Relaxed point defects in Bi2SeO5 (Aem2)

Each is one defect in a periodic cell, named by the atoms that it adds and removes. Nearby atoms may have rearranged, and its site needn't be the most stable one. Unless it was free, the lattice is the bulk crystal's, which may come from another functional.

One O vacancy (Bi24O59Se12, charge +2), relaxed in r2SCAN+rVV10:
95
Lattice="-11.3243 0 0 0 8.1218 8.2126 0 8.1218 -8.2126" pbc="T T T"
Bi -1.5 6.523 -5.659
Se -7.2 6.762 -5.69
Se -4.128 9.48 -5.696
Bi -9.825 9.716 -5.658
O -8.625 7.275 -4.929
O -2.71 8.962 -4.926
O -6.466 5.721 -4.538
O -4.865 10.524 -4.547
O -0.038 5.416 -4.377
O -11.284 10.828 -4.38
O -3.366 5.768 -4.185
O -11.323 8.124 -4.227
O -7.959 10.475 -4.184
O -9.068 4.104 -3.487
O -2.255 12.111 -3.488
Bi -10.104 6.772 -2.986
Bi -1.223 9.478 -2.988
Bi -7.079 4.07 -2.912
Se -4.037 6.795 -2.935
Se -7.281 9.449 -2.936
Bi -4.244 12.167 -2.913
Bi -1.31 4.057 -2.837
Bi -10.014 12.19 -2.837
O -2.555 7.279 -2.255
O -8.76 8.959 -2.254
O -4.81 2.33 -1.866
O -6.515 13.919 -1.86
O -4.641 5.649 -1.835
O -6.68 10.594 -1.835
O -0.072 2.675 -1.66
O -11.25 13.569 -1.657
O -0.114 5.435 -1.615
O -11.208 10.809 -1.617
O -7.962 2.517 -1.351
O -7.978 5.59 -1.355
O 0.001 8.123 -1.396
O -3.347 10.645 -1.357
O -3.36 13.718 -1.352
O -2.291 3.71 -0.732
O -9.032 12.535 -0.733
Se -7.19 1.366 -0.309
Bi -1.449 1.553 -0.341
Bi -9.871 14.693 -0.34
Se -4.126 14.875 -0.312
Bi -4.294 3.956 -0.164
Se -7.285 6.694 -0.226
Bi -1.242 6.751 -0.181
Bi -10.08 9.493 -0.18
Se -4.044 9.548 -0.225
Bi -7.028 12.29 -0.162
Bi -10.052 4.006 -0.103
Bi -1.27 12.239 -0.103
O -8.562 0.805 0.518
O -8.729 7.267 0.466
O -2.602 8.971 0.469
O -2.749 15.43 0.512
O -6.405 2.369 0.843
O -4.914 13.877 0.843
O -11.253 2.471 1.044
O -6.648 5.65 0.973
O -4.676 10.597 0.973
O -0.071 13.772 1.044
O -11.194 5.426 1.137
O -0.127 10.817 1.134
O -3.376 5.501 1.326
O -11.322 8.123 1.33
O -7.949 10.746 1.332
O -3.404 2.485 1.413
O -7.915 13.757 1.413
O -9.015 3.67 1.99
O -2.308 12.573 1.99
Se -4.032 6.667 2.431
Se -7.285 9.578 2.429
Bi -6.988 3.943 2.544
Bi -4.334 12.302 2.546
Bi -10.048 6.778 2.56
Bi -1.273 9.466 2.56
Bi -1.297 4.073 2.726
Bi -10.025 12.174 2.726
O -2.548 7.162 3.114
O -8.763 9.075 3.118
O -4.737 5.686 3.639
O -6.574 10.556 3.638
O -0.048 5.468 3.881
O -11.275 10.777 3.877
O -11.323 8.123 4.035
O -3.424 10.769 4.049
O -7.896 5.473 4.051
Se -7.253 6.686 5.104
Se -4.072 9.559 5.101
Bi -1.262 6.791 5.312
Bi -10.056 9.461 5.309
O -8.765 7.16 5.779
O -2.563 9.081 5.781
O -11.322 8.123 6.815

One O vacancy (Bi24O59Se12, charge +1, atomic moments summing to 0.6 μB), loosely relaxed in r2SCAN+rVV10:
95
Lattice="-11.3243 0 0 0 8.1218 8.2126 0 8.1218 -8.2126" pbc="T T T"
Bi -1.306 6.714 -5.71
Se -7.23 6.775 -5.69
Bi -10.021 9.524 -5.709
Se -4.096 9.467 -5.696
O -8.654 7.279 -4.919
O -2.677 8.958 -4.918
O -6.492 5.739 -4.537
O -4.836 10.505 -4.546
O -11.289 5.468 -4.398
O -0.034 10.776 -4.401
O -3.363 5.768 -4.155
O -7.963 10.475 -4.153
O -11.323 8.125 -4.112
O -9.06 4.097 -3.48
O -2.263 12.116 -3.481
Bi -7.068 4.066 -2.92
Bi -1.312 4.084 -2.852
Bi -10.068 6.746 -2.929
Se -4.051 6.786 -2.929
Se -7.269 9.457 -2.931
Bi -1.26 9.507 -2.933
Bi -10.012 12.164 -2.852
Bi -4.254 12.171 -2.922
O -2.59 7.286 -2.213
O -8.728 8.952 -2.213
O -4.824 2.315 -1.87
O -6.501 13.933 -1.863
O -4.672 5.652 -1.812
O -6.65 10.591 -1.812
O -0.09 2.673 -1.69
O -11.233 13.571 -1.686
O -0.137 5.461 -1.625
O -11.186 10.783 -1.627
O -7.939 5.595 -1.366
O -11.323 8.123 -1.353
O -3.386 10.639 -1.368
O -7.954 2.521 -1.342
O -3.37 13.715 -1.343
O -2.313 3.723 -0.778
O -9.01 12.521 -0.777
Se -7.197 1.346 -0.317
Bi -1.43 1.536 -0.342
Bi -9.892 14.708 -0.344
Se -4.121 14.894 -0.318
Bi -4.305 3.953 -0.176
Se -7.26 6.687 -0.216
Bi -1.257 6.755 -0.164
Bi -10.066 9.491 -0.165
Se -4.069 9.553 -0.214
Bi -7.016 12.292 -0.174
Bi -10.035 4.011 -0.063
Bi -1.287 12.235 -0.065
O -8.572 0.782 0.5
O -8.722 7.245 0.464
O -2.61 8.992 0.468
O -2.741 15.453 0.495
O -6.406 2.329 0.85
O -4.915 13.918 0.852
O -11.298 2.555 1.034
O -6.632 5.638 0.976
O -4.692 10.608 0.975
O -0.026 13.689 1.034
O -11.186 5.45 1.13
O -0.137 10.794 1.128
O -3.406 5.498 1.315
O -11.321 8.123 1.348
O -7.921 10.748 1.32
O -3.387 2.478 1.409
O -7.932 13.764 1.411
O -9.037 3.68 1.959
O -2.285 12.567 1.958
Se -4.041 6.665 2.427
Se -7.275 9.58 2.424
Bi -7.037 3.888 2.544
Bi -4.286 12.357 2.545
Bi -10.048 6.775 2.567
Bi -1.273 9.468 2.566
Bi -1.314 4.061 2.713
Bi -10.007 12.185 2.713
O -2.541 7.147 3.088
O -8.768 9.087 3.094
O -6.577 10.542 3.648
O -4.734 5.699 3.651
O -0.052 5.451 3.861
O -11.271 10.793 3.857
O -11.322 8.123 4.039
O -7.907 5.457 4.071
O -3.411 10.787 4.067
Se -7.249 6.685 5.093
Se -4.074 9.561 5.088
Bi -1.243 6.769 5.305
Bi -10.072 9.482 5.301
O -8.743 7.188 5.777
O -2.584 9.054 5.776
O -11.322 8.123 6.81

One Bi vacancy (Bi23O60Se12, charge -3), loosely relaxed in r2SCAN+rVV10:
95
Lattice="-11.3243 0 0 0 8.1218 8.2126 0 8.1218 -8.2126" pbc="T T T"
O -11.299 8.106 -6.876
Bi -1.271 6.721 -5.717
Se -7.233 6.782 -5.749
Bi -10.008 9.491 -5.679
Se -4.084 9.49 -5.721
O -2.574 8.979 -5.103
O -8.693 7.284 -5.018
O -6.52 5.795 -4.552
O -11.237 5.474 -4.446
O -4.765 10.349 -4.425
O -0.107 10.756 -4.431
O -3.435 5.649 -4.182
O -11.281 8.127 -4.136
O -8.262 10.541 -3.87
O -2.346 12.144 -3.568
O -9.027 4.086 -3.52
Se -4.128 6.759 -3.041
Se -7.336 9.47 -2.955
Bi -1.245 9.502 -2.964
Bi -4.353 12.169 -3.027
Bi -7.048 4.066 -2.892
Bi -10.068 6.671 -2.937
Bi -9.923 12.161 -2.842
Bi -1.443 4.062 -2.717
O -2.675 7.276 -2.328
O -8.575 8.696 -2.071
O -4.864 2.381 -1.894
O -4.796 5.711 -1.878
O -6.587 10.498 -1.779
O -6.543 13.907 -1.774
O -0.204 2.615 -1.723
O -0.193 5.482 -1.69
O -11.191 10.723 -1.672
O -11.203 13.623 -1.675
O -7.886 2.543 -1.388
O -7.9 5.57 -1.364
O -11.311 8.083 -1.426
O -3.452 10.673 -1.418
O -3.452 13.638 -1.364
O -2.423 3.928 -0.758
O -9.009 12.259 -0.789
Se -7.16 1.331 -0.34
Se -7.146 6.789 -0.346
Se -4.108 9.529 -0.311
Se -4.084 14.846 -0.315
Bi -1.29 1.404 -0.214
Bi -1.268 6.786 -0.175
Bi -10.055 9.422 -0.166
Bi -7.036 12.198 -0.209
Bi -10.039 14.89 -0.218
Bi -4.444 4.024 -0.081
Bi -1.29 12.169 -0.093
Bi -9.895 4.06 0.043
O -2.648 9.035 0.402
O -2.617 15.342 0.396
O -8.608 0.927 0.496
O -8.598 7.226 0.49
O -6.28 2.246 0.749
O -6.285 5.892 0.767
O -4.808 10.526 0.896
O -4.833 13.926 0.924
O -11.201 2.619 1.036
O -11.256 5.495 0.998
O -0.095 13.588 1.042
O -0.071 10.801 1.074
O -0.004 8.131 1.26
O -3.441 5.492 1.415
O -7.932 10.653 1.373
O -7.903 13.745 1.377
O -3.454 2.607 1.458
O -2.324 12.3 1.901
O -9.146 4.331 1.996
Bi -9.747 6.377 2.475
Se -4.061 6.727 2.458
Bi -1.205 9.432 2.533
Se -7.213 9.518 2.467
Bi -4.296 12.219 2.512
Bi -1.316 4.068 2.668
Bi -10.001 12.193 2.655
O -2.539 7.219 3.073
O -8.614 8.979 3.246
O -6.481 10.55 3.623
O -0.076 5.459 3.804
O -4.73 5.866 3.758
O -11.204 10.784 3.764
O -0.067 8.196 4.124
O -3.411 10.664 4.067
O -8.181 5.649 4.343
Se -4.13 9.512 5.149
Bi -1.237 6.743 5.242
Se -7.311 6.779 5.256
Bi -10.076 9.538 5.261
O -2.709 8.969 5.915
O -8.599 7.498 6.12
O -0.014 8.134 6.823

One Bi vacancy (Bi23O60Se12, charge -2, atomic moments summing to 0.8 μB), loosely relaxed in r2SCAN+rVV10:
95
Lattice="-11.3243 0 0 0 8.1218 8.2126 0 8.1218 -8.2126" pbc="T T T"
O -11.309 8.118 -6.9
Se -7.259 6.758 -5.757
Bi -1.294 6.715 -5.732
Bi -10.041 9.489 -5.695
Se -4.102 9.459 -5.697
O -8.726 7.268 -5.033
O -2.617 8.927 -5.042
O -6.539 5.794 -4.545
O -11.269 5.481 -4.401
O -4.788 10.35 -4.425
O -0.107 10.778 -4.448
O -3.425 5.672 -4.18
O -11.267 8.157 -4.144
O -8.27 10.579 -3.861
O -9.055 4.1 -3.482
O -2.334 12.066 -3.546
Se -4.082 6.727 -2.974
Se -7.336 9.49 -2.974
Bi -1.245 9.533 -2.983
Bi -4.349 12.141 -3.013
Bi -7.063 4.074 -2.884
Bi -10.048 6.726 -2.949
Bi -9.925 12.183 -2.86
Bi -1.405 4.075 -2.735
O -2.602 7.179 -2.259
O -8.576 8.717 -2.08
O -4.859 2.34 -1.895
O -4.765 5.643 -1.857
O -6.562 10.481 -1.788
O -6.578 13.891 -1.789
O -0.108 2.679 -1.673
O -11.193 10.738 -1.688
O -11.216 13.634 -1.656
O -0.101 5.432 -1.604
O -7.928 2.528 -1.411
O -7.952 5.587 -1.363
O -11.3 8.087 -1.41
O -3.428 10.652 -1.4
O -3.425 13.631 -1.356
O -2.393 3.795 -0.754
O -9.015 12.159 -0.803
Se -7.186 1.324 -0.361
Se -7.172 6.746 -0.289
Se -4.069 9.512 -0.287
Se -4.078 14.848 -0.331
Bi -1.321 1.464 -0.227
Bi -9.999 4.062 -0.162
Bi -10.023 9.486 -0.212
Bi -7.037 12.185 -0.228
Bi -10.059 14.934 -0.21
Bi -4.416 3.963 -0.084
Bi -1.221 6.808 -0.147
Bi -1.271 12.195 -0.103
O -2.587 8.995 0.385
O -2.622 15.37 0.39
O -8.631 0.897 0.47
O -8.616 7.251 0.52
O -6.318 2.241 0.734
O -6.384 5.781 0.815
O -4.734 10.502 0.94
O -4.842 13.943 0.909
O -11.215 2.664 1.031
O -11.177 5.461 1.062
O -0.079 10.792 1.09
O -0.061 13.585 1.068
O -3.433 5.504 1.345
O -11.284 8.123 1.298
O -7.92 10.644 1.353
O -7.928 13.71 1.379
O -3.429 2.555 1.477
O -2.312 12.385 1.9
O -9.318 4.338 2.059
Se -4.045 6.703 2.436
Bi -9.872 6.615 2.504
Bi -1.216 9.44 2.533
Se -7.223 9.525 2.468
Bi -4.282 12.26 2.503
Bi -1.328 4.093 2.678
Bi -10.03 12.201 2.689
O -2.512 7.189 3.035
O -8.661 8.997 3.21
O -6.522 10.552 3.639
O -4.677 5.806 3.73
O -0.084 5.485 3.815
O -11.265 10.801 3.815
O -0.005 8.164 4.078
O -3.389 10.745 4.074
O -8.188 5.666 4.288
Se -4.082 9.546 5.119
Se -7.316 6.766 5.228
Bi -1.226 6.769 5.256
Bi -10.047 9.525 5.261
O -2.629 9.033 5.857
O -8.617 7.491 6.072
O -0.002 8.173 6.783

One Se vacancy (Bi24O60Se11, charge -4), loosely relaxed in r2SCAN+rVV10:
95
Lattice="-11.3243 0 0 0 8.1218 8.2126 0 8.1218 -8.2126" pbc="T T T"
O -11.32 8.034 -6.955
Se -4.163 9.47 -5.805
Bi -1.216 6.657 -5.688
Se -7.275 6.723 -5.62
Bi -9.918 9.428 -5.548
O -2.744 8.905 -5.06
O -8.603 7.347 -4.769
O -8.332 10.85 -4.675
O -4.906 10.425 -4.612
O -6.551 5.641 -4.486
O -11.112 5.467 -4.381
O -0.067 10.738 -4.422
O -0.174 8.057 -4.174
O -3.364 5.698 -4.056
O -2.347 11.867 -3.565
O -8.977 3.745 -3.526
Se -4.205 6.783 -3
Bi -1.405 9.647 -2.96
Bi -7.017 3.954 -2.913
Bi -9.675 11.647 -2.904
Bi -4.44 12.004 -2.869
Bi -1.304 4.092 -2.823
Bi -10.157 7.037 -2.846
O -9.481 9.463 -2.594
O -2.882 7.447 -2.188
O -4.861 5.691 -1.855
O -6.517 13.802 -1.808
O -4.813 2.299 -1.72
O -0.103 2.676 -1.691
O -0.165 5.558 -1.69
O -0.124 10.894 -1.572
O -11.231 13.621 -1.572
O -5.89 10.793 -1.536
O -7.906 5.478 -1.429
O -0.192 8.172 -1.384
O -3.499 13.614 -1.397
O -7.94 2.413 -1.347
O -3.251 10.671 -1.343
O -2.335 4.082 -0.8
O -8.866 11.714 -0.812
Se -7.227 6.79 -0.492
Bi -10.032 9.577 -0.382
Se -4.142 9.606 -0.287
Se -4.028 14.821 -0.295
Se -7.182 1.352 -0.218
Bi -4.299 4.082 -0.158
Bi -10.014 4.15 -0.168
Bi -1.382 6.79 -0.178
Bi -6.877 12.027 -0.151
Bi -10.042 14.866 -0.215
Bi -1.144 1.371 -0.149
Bi -1.251 12.244 -0.128
O -8.707 7.333 0.183
O -2.504 15.278 0.316
O -2.73 8.967 0.486
O -8.563 0.805 0.6
O -6.417 6.005 0.762
O -6.501 2.477 0.873
O -11.31 5.455 0.994
O -4.707 10.607 1.004
O -4.714 13.922 0.992
O -11.022 2.634 1.078
O -0.109 10.775 1.08
O -11.27 13.513 1.132
O -3.43 2.511 1.344
O -0.154 8.036 1.334
O -3.425 5.544 1.449
O -7.788 10.515 1.423
O -8.087 13.779 1.548
O -8.909 4.694 1.643
O -2.232 12.26 2.092
Bi -10.07 6.666 2.427
Bi -7.115 4.105 2.542
Se -4.13 6.763 2.484
Se -7.134 9.372 2.517
Bi -1.29 9.49 2.487
Bi -4.211 12.23 2.612
Bi -1.334 4.018 2.695
Bi -9.981 12.144 2.655
O -2.69 7.285 3.227
O -8.584 8.863 3.246
O -0.136 5.479 3.732
O -4.874 5.824 3.681
O -6.398 10.349 3.719
O -11.257 10.767 3.803
O -11.322 8.134 4.078
O -7.972 5.606 4.168
O -3.393 10.705 4.237
Se -7.202 6.726 5.231
Bi -10.017 9.56 5.214
Bi -1.16 6.731 5.29
Se -4.051 9.486 5.273
O -8.568 7.356 6.013
O -2.609 8.974 6.003
O -11.261 8.176 6.794

One Se vacancy (Bi24O60Se11, charge -3, atomic moments summing to 0.8 μB), loosely relaxed in r2SCAN+rVV10:
95
Lattice="-11.3243 0 0 0 8.1218 8.2126 0 8.1218 -8.2126" pbc="T T T"
O -11.312 8.046 -6.942
Se -4.153 9.464 -5.812
Bi -1.227 6.67 -5.705
Se -7.281 6.732 -5.625
Bi -9.935 9.45 -5.505
O -2.721 8.903 -5.076
O -8.615 7.357 -4.776
O -4.903 10.396 -4.607
O -6.558 5.654 -4.487
O -8.322 10.839 -4.478
O -11.13 5.462 -4.379
O -0.087 10.761 -4.426
O -0.136 8.063 -4.184
O -3.36 5.66 -4.051
O -2.356 11.834 -3.573
O -8.991 3.786 -3.502
Se -4.175 6.771 -3.001
Bi -1.423 9.642 -2.992
Bi -7.017 3.972 -2.907
Bi -10.175 6.893 -2.886
Bi -9.776 11.872 -2.915
Bi -4.443 11.994 -2.876
Bi -1.332 4.059 -2.809
O -9.542 9.578 -2.757
O -2.827 7.417 -2.211
O -4.803 2.341 -1.758
O -4.852 5.714 -1.835
O -6.511 13.838 -1.783
O -0.1 2.672 -1.677
O -0.166 5.532 -1.698
O -5.899 10.793 -1.551
O -0.065 10.851 -1.619
O -11.222 13.614 -1.579
O -7.904 5.481 -1.401
O -0.105 8.175 -1.42
O -3.248 10.662 -1.355
O -3.48 13.582 -1.401
O -7.937 2.423 -1.34
O -8.877 11.726 -0.878
O -2.33 4.09 -0.792
Se -7.237 6.752 -0.409
Bi -10.042 9.602 -0.31
Se -4.123 9.594 -0.29
Se -4.003 14.798 -0.306
Se -7.193 1.355 -0.205
Bi -4.298 4.09 -0.157
Bi -1.342 6.813 -0.195
Bi -6.889 12.033 -0.183
Bi -10.037 14.886 -0.199
Bi -1.158 1.368 -0.147
Bi -10.011 4.121 -0.117
Bi -1.243 12.24 -0.129
O -8.726 7.28 0.26
O -2.465 15.231 0.296
O -2.7 8.968 0.472
O -8.587 0.813 0.593
O -6.458 5.917 0.835
O -6.52 2.463 0.911
O -11.299 5.475 0.999
O -4.701 10.592 0.993
O -4.699 13.913 0.982
O -11.081 2.638 1.088
O -0.058 10.764 1.061
O -11.276 13.512 1.134
O -0.083 8.076 1.313
O -3.427 2.524 1.355
O -3.398 5.59 1.407
O -7.838 10.505 1.375
O -8.094 13.785 1.545
O -8.967 4.565 1.765
O -2.22 12.25 2.045
Bi -10.052 6.661 2.436
Se -4.122 6.774 2.468
Se -7.162 9.393 2.497
Bi -1.274 9.476 2.502
Bi -7.123 4.051 2.615
Bi -4.205 12.219 2.585
Bi -1.354 4.032 2.682
Bi -9.958 12.152 2.669
O -2.685 7.299 3.224
O -8.609 8.887 3.236
O -4.859 5.806 3.645
O -0.149 5.484 3.747
O -6.434 10.406 3.67
O -11.251 10.772 3.796
O -0.002 8.14 4.072
O -7.959 5.617 4.188
O -3.377 10.682 4.193
Se -7.197 6.748 5.248
Bi -10.014 9.565 5.222
Bi -1.179 6.756 5.294
Se -4.057 9.494 5.253
O -8.585 7.358 6.009
O -2.62 8.975 5.991
O -11.263 8.17 6.792

One interstitial O atom (Bi24O61Se12, charge -2), loosely relaxed in r2SCAN+rVV10:
97
Lattice="-11.3243 0 0 0 8.1218 8.2126 0 8.1218 -8.2126" pbc="T T T"
O -0.026 8.071 -6.935
Bi -1.373 6.615 -5.761
Se -7.231 6.801 -5.796
Bi -10.167 9.42 -5.678
Se -4.083 9.512 -5.717
O -8.692 7.315 -5.081
O -2.689 8.886 -4.972
O -11.249 5.436 -4.461
O -6.456 5.966 -4.529
O -4.79 10.491 -4.503
O -0.162 10.735 -4.413
O -0.002 8.08 -4.163
O -3.305 5.664 -4.083
O -7.911 10.671 -4.14
O -9.003 4.337 -3.532
O -2.294 12.39 -3.526
Bi -6.977 4.238 -2.995
Bi -10.035 6.62 -3.008
Se -4.038 6.798 -3.003
Se -7.24 9.542 -3.013
Bi -1.253 9.404 -2.931
Bi -4.28 12.255 -2.942
O -4.303 3.325 -2.786
Bi -1.316 3.924 -2.786
Bi -9.994 12.125 -2.785
O -8.693 9.034 -2.299
O -2.596 7.313 -2.233
O -4.786 5.844 -1.811
O -6.543 10.567 -1.83
O -6.434 13.939 -1.845
O -0.044 5.407 -1.662
O -11.251 13.563 -1.687
O -7.518 2.424 -1.608
O -11.297 2.643 -1.606
O -11.212 10.737 -1.643
O -3.396 10.622 -1.501
O -0.017 8.081 -1.425
O -7.868 5.57 -1.312
O -3.404 13.66 -1.337
O -4.085 1.588 -1.042
O -8.991 12.385 -0.808
O -2.192 3.935 -0.715
Bi -4.248 3.721 -0.414
Se -7.272 1.386 -0.273
Bi -1.353 1.387 -0.291
Se -7.208 6.762 -0.25
Se -4.063 9.578 -0.293
Se -4.12 14.868 -0.294
Bi -1.249 6.671 -0.22
Bi -10.101 9.407 -0.164
Bi -7.004 12.245 -0.203
Bi -10.086 14.838 -0.229
Bi -9.989 3.955 -0.048
Bi -1.331 12.11 -0.039
O -8.898 1.234 0.219
O -8.693 7.278 0.416
O -2.587 9.133 0.434
O -2.635 15.375 0.406
O -4.765 10.702 0.784
O -6.603 2.415 0.918
O -4.858 13.936 0.912
O -6.521 5.838 1.001
O -0.054 13.537 1.026
O -11.306 2.643 1.1
O -11.218 5.391 1.057
O -0.111 10.735 1.128
O -7.912 10.605 1.184
O -3.448 5.493 1.344
O -11.305 8.013 1.264
O -7.897 13.663 1.443
O -3.325 2.582 1.509
O -9.008 4.226 1.996
O -2.273 12.452 1.955
Se -4.012 6.707 2.384
Se -7.242 9.575 2.404
Bi -7.015 4.107 2.547
Bi -9.994 6.637 2.474
Bi -1.348 4.047 2.625
Bi -1.301 9.375 2.633
Bi -10.016 12.123 2.678
Bi -4.22 12.063 2.681
O -2.489 7.147 3.072
O -8.71 9.065 3.094
O -3.438 10.203 3.425
O -6.632 10.7 3.526
O -4.778 5.838 3.656
O -0.038 5.418 3.804
O -11.208 10.745 3.888
O -11.241 8.03 4.049
O -7.887 5.598 4.134
Bi -1.265 6.625 5.195
Se -7.188 6.784 5.18
Bi -10.046 9.384 5.301
Se -3.904 9.754 5.335
O -2.169 9.607 5.514
O -8.626 7.29 5.939
O -0.008 8.092 6.746

One interstitial O atom (Bi24O61Se12, charge -1, atomic moments summing to 0.9 μB), loosely relaxed in r2SCAN+rVV10:
97
Lattice="-11.3243 0 0 0 8.1218 8.2126 0 8.1218 -8.2126" pbc="T T T"
O -0.002 8.08 -6.937
Bi -1.368 6.596 -5.762
Se -7.221 6.772 -5.772
Bi -10.135 9.408 -5.656
Se -4.086 9.551 -5.721
O -8.67 7.311 -5.048
O -2.674 8.958 -4.985
O -11.258 5.413 -4.455
O -6.452 5.905 -4.522
O -4.795 10.542 -4.517
O -0.141 10.741 -4.393
O -11.303 8.079 -4.153
O -7.909 10.688 -4.168
O -3.291 5.647 -4.087
O -9.01 4.269 -3.544
O -2.291 12.419 -3.519
Bi -6.99 4.175 -3.011
Bi -10.046 6.604 -3.005
Se -4.028 6.779 -3.009
Se -7.258 9.566 -3.021
Bi -1.241 9.395 -2.93
Bi -4.28 12.257 -2.939
O -4.21 3.291 -2.833
Bi -1.362 3.89 -2.759
Bi -9.987 12.118 -2.78
O -2.586 7.31 -2.251
O -8.727 9.087 -2.312
O -4.759 5.827 -1.801
O -6.557 10.592 -1.844
O -6.461 13.944 -1.834
O -0.062 5.387 -1.664
O -11.258 13.557 -1.693
O -7.613 2.387 -1.63
O -11.308 2.629 -1.586
O -3.395 10.605 -1.552
O -11.206 10.733 -1.629
O -11.323 8.055 -1.415
O -7.868 5.545 -1.329
O -3.404 13.636 -1.291
O -4.303 1.567 -1.018
O -9.007 12.386 -0.786
O -2.219 4.021 -0.701
Bi -4.26 3.853 -0.352
Se -7.288 1.401 -0.267
Se -7.233 6.759 -0.283
Se -4.04 9.579 -0.317
Bi -1.274 1.329 -0.21
Bi -1.273 6.642 -0.241
Bi -10.096 9.401 -0.178
Bi -7.015 12.239 -0.188
Bi -10.055 14.811 -0.237
Se -4.129 14.834 -0.246
Bi -9.992 3.963 -0.063
Bi -1.327 12.127 -0.079
O -8.898 1.214 0.26
O -8.726 7.256 0.39
O -2.547 9.151 0.391
O -2.652 15.384 0.433
O -4.733 10.717 0.749
O -6.633 2.499 0.872
O -6.516 5.863 0.974
O -0.037 13.532 1.016
O -4.854 13.895 0.97
O -11.277 2.653 1.125
O -11.222 5.406 1.052
O -0.16 10.715 1.142
O -7.907 10.601 1.198
O -3.491 5.504 1.332
O -0.003 8.031 1.287
O -3.355 2.614 1.474
O -7.917 13.652 1.462
O -2.271 12.568 1.886
O -9.009 4.304 1.995
Se -4.011 6.744 2.376
Se -7.232 9.55 2.401
Bi -7.011 4.14 2.539
Bi -9.967 6.594 2.472
Bi -1.327 4.036 2.64
Bi -1.26 9.353 2.59
Bi -4.16 12.057 2.64
Bi -10.029 12.111 2.674
O -2.447 7.155 3.003
O -8.694 9.057 3.112
O -3.173 10.222 3.287
O -6.565 10.65 3.52
O -4.746 5.902 3.672
O -0.026 5.418 3.81
O -11.252 10.703 3.855
O -11.309 8.055 4.039
O -7.877 5.633 4.116
Bi -1.289 6.607 5.194
Se -7.199 6.802 5.194
Bi -10.065 9.381 5.301
Se -3.944 9.713 5.499
O -2.229 9.567 5.66
O -8.664 7.283 5.923
O -0.006 8.074 6.758

One interstitial Bi atom (Bi25O60Se12, charge +5), loosely relaxed in r2SCAN+rVV10:
97
Lattice="-11.3243 0 0 0 8.1218 8.2126 0 8.1218 -8.2126" pbc="T T T"
O -11.276 8.089 -6.896
Se -7.365 6.796 -5.852
Bi -9.971 9.421 -5.707
Se -3.953 9.63 -5.721
Bi -1.218 6.834 -5.61
O -8.894 7.156 -5.196
O -2.409 9.234 -5.092
O -6.582 5.997 -4.538
O -4.653 10.638 -4.539
O -11.263 5.449 -4.344
O -3.403 5.838 -4.273
O -11.246 8.133 -4.189
O -11.182 10.856 -4.225
O -8.327 10.872 -3.931
O -9 4.199 -3.476
O -2.232 12.525 -3.517
Se -7.358 9.638 -3.111
Se -4.081 6.891 -3.013
Bi -7.042 4.098 -2.855
Bi -9.99 6.654 -2.946
Bi -1.175 9.41 -2.902
Bi -4.224 12.289 -2.946
Bi -1.316 4.037 -2.766
Bi -10.074 12.166 -2.843
O -2.563 7.281 -2.349
O -8.575 8.88 -2.227
O -6.486 10.571 -1.992
O -4.77 5.789 -1.937
O -6.496 13.931 -1.781
O -0.12 2.621 -1.623
O -0.029 5.425 -1.618
O -3.332 10.602 -1.555
O -11.229 10.811 -1.608
O -11.286 13.484 -1.621
O -11.317 8.093 -1.459
O -4.775 2.297 -1.419
O -7.884 2.575 -1.369
O -7.834 5.503 -1.325
O -3.295 13.803 -1.279
O -8.978 12.207 -1.019
O -2.271 4.315 -0.752
Se -4.212 9.364 -0.779
Bi -6.986 12.161 -0.307
Se -4.025 15.015 -0.303
Se -7.272 1.433 -0.211
Bi -1.296 6.627 -0.236
Se -7.183 6.699 -0.245
Bi -10.012 9.41 -0.21
Bi -10.093 14.83 -0.162
Bi -1.26 1.315 -0.15
Bi -10.039 4.021 -0.068
Bi -4.243 4.128 -0.115
Bi -1.302 12.088 -0.079
O -2.987 8.84 0.329
O -8.797 0.923 0.366
O -8.684 7.198 0.383
O -5.171 10.219 0.394
O -2.673 15.506 0.582
O -4.91 14.081 0.878
O -6.497 5.75 1.013
O -6.69 2.425 1.066
O -0.053 10.741 1.11
O -0.221 13.53 1.131
O -11.21 2.631 1.174
O -11.293 5.427 1.153
O -8.059 10.683 1.201
O -3.335 2.629 1.325
O -11.173 8.076 1.289
O -7.865 13.6 1.365
O -3.247 5.481 1.555
O -2.987 11.662 1.826
O -9.047 4.349 1.944
Se -7.309 9.502 2.224
Bi -3.983 9.781 2.285
Bi -9.88 6.59 2.458
Se -4.132 6.616 2.494
Bi -7.097 4.106 2.581
Bi -0.927 9.355 2.618
Bi -4.671 12.824 2.622
Bi -1.233 3.999 2.676
Bi -9.977 12.207 2.702
O -6.217 10.501 3.152
O -8.601 9.175 3.251
O -2.831 7.323 3.356
O -4.967 5.659 3.636
O -11.161 5.352 3.926
O -11.157 10.743 3.856
O -11.231 8.055 4.064
O -8.234 5.4 4.39
O -3.583 10.739 4.449
Bi -1.312 6.643 5.271
Se -7.371 6.671 5.259
Bi -10.036 9.427 5.373
Se -4.142 9.487 5.519
O -8.694 7.325 6.09
O -2.647 8.904 6.081
O -0.004 8.063 6.832
